Relaxed crystal structures

Dy3Cu4Ge4 (Immm), relaxed in r2SCAN:
{"group": "Immm", "cell": {"a": 4.172, "b": 6.6, "c": 13.856}, "sites": [["Dy", "2a", 0, 0, 0], ["Dy", "4j", 0.5, 0, 0.3689], ["Cu", "8l", 0, 0.3112, 0.3315], ["Ge", "4h", 0, 0.1905, 0.5], ["Ge", "4i", 0, 0, 0.2165]]}

Dy3Ag4Ge4 (Immm), relaxed in r2SCAN:
{"group": "Immm", "cell": {"a": 4.302, "b": 7.075, "c": 14.416}, "sites": [["Dy", "2a", 0, 0, 0], ["Dy", "4j", 0.5, 0, 0.3734], ["Ag", "8l", 0, 0.3025, 0.3305], ["Ge", "4h", 0, 0.1828, 0.5], ["Ge", "4i", 0, 0, 0.2164]]}

Ca3Mg4Ge4 (Immm), relaxed in r2SCAN:
{"group": "Immm", "cell": {"a": 4.483, "b": 7.337, "c": 14.951}, "sites": [["Ca", "2a", 0, 0, 0], ["Ca", "4j", 0.5, 0, 0.3866], ["Mg", "8l", 0, 0.2984, 0.3281], ["Ge", "4h", 0, 0.1805, 0.5], ["Ge", "4i", 0, 0, 0.2172]]}

La3Mg4Ge4 (Immm), relaxed in r2SCAN:
{"group": "Immm", "cell": {"a": 4.3, "b": 8.299, "c": 14.76}, "sites": [["La", "2a", 0, 0, 0], ["La", "4j", 0.5, 0, 0.3955], ["Mg", "8l", 0, 0.3125, 0.324], ["Ge", "4h", 0, 0.2254, 0.5], ["Ge", "4i", 0, 0, 0.2318]]}

Ca2LaMg4Ge4 (Immm), relaxed in r2SCAN:
{"group": "Immm", "cell": {"a": 4.461, "b": 7.502, "c": 14.925}, "sites": [["La", "2a", 0, 0, 0], ["Ca", "4j", 0.5, 0, 0.3878], ["Mg", "8l", 0, 0.3027, 0.3279], ["Ge", "4h", 0, 0.189, 0.5], ["Ge", "4i", 0, 0, 0.2215]]}

Ca2YMg4Ge4 (Immm), relaxed in r2SCAN:
{"group": "Immm", "cell": {"a": 4.361, "b": 7.524, "c": 14.774}, "sites": [["Y", "2a", 0, 0, 0], ["Ca", "4j", 0.5, 0, 0.3894], ["Mg", "8l", 0, 0.3058, 0.3277], ["Ge", "4h", 0, 0.2114, 0.5], ["Ge", "4i", 0, 0, 0.2228]]}

Ca2PrMg4Ge4 (Immm), relaxed in r2SCAN:
{"group": "Immm", "cell": {"a": 4.435, "b": 7.508, "c": 14.868}, "sites": [["Pr", "2a", 0, 0, 0], ["Ca", "4j", 0.5, 0, 0.3881], ["Mg", "8l", 0, 0.3039, 0.3281], ["Ge", "4h", 0, 0.1943, 0.5], ["Ge", "4i", 0, 0, 0.2222]]}

Ca2AcMg4Ge4 (Immm), relaxed in r2SCAN:
{"group": "Immm", "cell": {"a": 4.49, "b": 7.599, "c": 15.048}, "sites": [["Ac", "2a", 0, 0, 0], ["Ca", "4j", 0.5, 0, 0.3877], ["Mg", "8l", 0, 0.3021, 0.3271], ["Ge", "4h", 0, 0.1822, 0.5], ["Ge", "4i", 0, 0, 0.2236]]}

Ca2SmMg4Ge4 (Immm), relaxed in r2SCAN:
{"group": "Immm", "cell": {"a": 4.401, "b": 7.505, "c": 14.802}, "sites": [["Sm", "2a", 0, 0, 0], ["Ca", "4j", 0.5, 0, 0.3888], ["Mg", "8l", 0, 0.3049, 0.3279], ["Ge", "4h", 0, 0.2033, 0.5], ["Ge", "4i", 0, 0, 0.2221]]}

Ca2NdMg4Ge4 (Immm), relaxed in r2SCAN:
{"group": "Immm", "cell": {"a": 4.422, "b": 7.51, "c": 14.839}, "sites": [["Nd", "2a", 0, 0, 0], ["Ca", "4j", 0.5, 0, 0.3884], ["Mg", "8l", 0, 0.3043, 0.3281], ["Ge", "4h", 0, 0.1979, 0.5], ["Ge", "4i", 0, 0, 0.2222]]}

Ca2NdMg4Ge4 (Imm2), relaxed in r2SCAN:
{"group": "Imm2", "cell": {"a": 4.42, "b": 7.539, "c": 14.895}, "sites": [["Ca", "2a", 0, 0, 0], ["Nd", "2b", 0, 0.5, 0.8874], ["Ca", "2b", 0, 0.5, 0.115], ["Mg", "4d", 0, 0.307, 0.3285], ["Mg", "4d", 0, 0.3049, 0.6699], ["Ge", "4d", 0, 0.1901, 0.4989], ["Ge", "2a", 0, 0, 0.2224], ["Ge", "2a", 0, 0, 0.7768]]}

Ca2NdMg4Ge4 (C2/m), relaxed in r2SCAN:
{"group": "C2/m", "cell": {"a": 16.696, "b": 4.388, "c": 15.197, "beta": 117.16}, "sites": [["Nd", "4i", 0.5025, 0, 0.246], ["Ca", "4i", 0.6157, 0, 0.0571], ["Ca", "4i", 0.6065, 0, 0.5539], ["Mg", "4i", 0.1758, 0, 0.2384], ["Mg", "4i", 0.1711, 0, 0.9344], ["Mg", "4i", 0.1689, 0, 0.7392], ["Mg", "4i", 0.1739, 0, 0.4324], ["Ge", "4i", 0.0016, 0, 0.0905], ["Ge", "4i", 0.0026, 0, 0.3861], ["Ge", "4i", 0.2786, 0, 0.1365], ["Ge", "4i", 0.273, 0, 0.6396]]}

Ca2NdMg4Ge4 (Immm), relaxed in PBEsol:
{"group": "Immm", "cell": {"a": 4.425, "b": 7.366, "c": 14.779}, "sites": [["Ca", "4i", 0, 0, 0.3865], ["Nd", "2b", 0, 0.5, 0.5], ["Mg", "8l", 0, 0.1978, 0.1713], ["Ge", "4g", 0, 0.3108, 0], ["Ge", "4j", 0.5, 0, 0.2195]]}
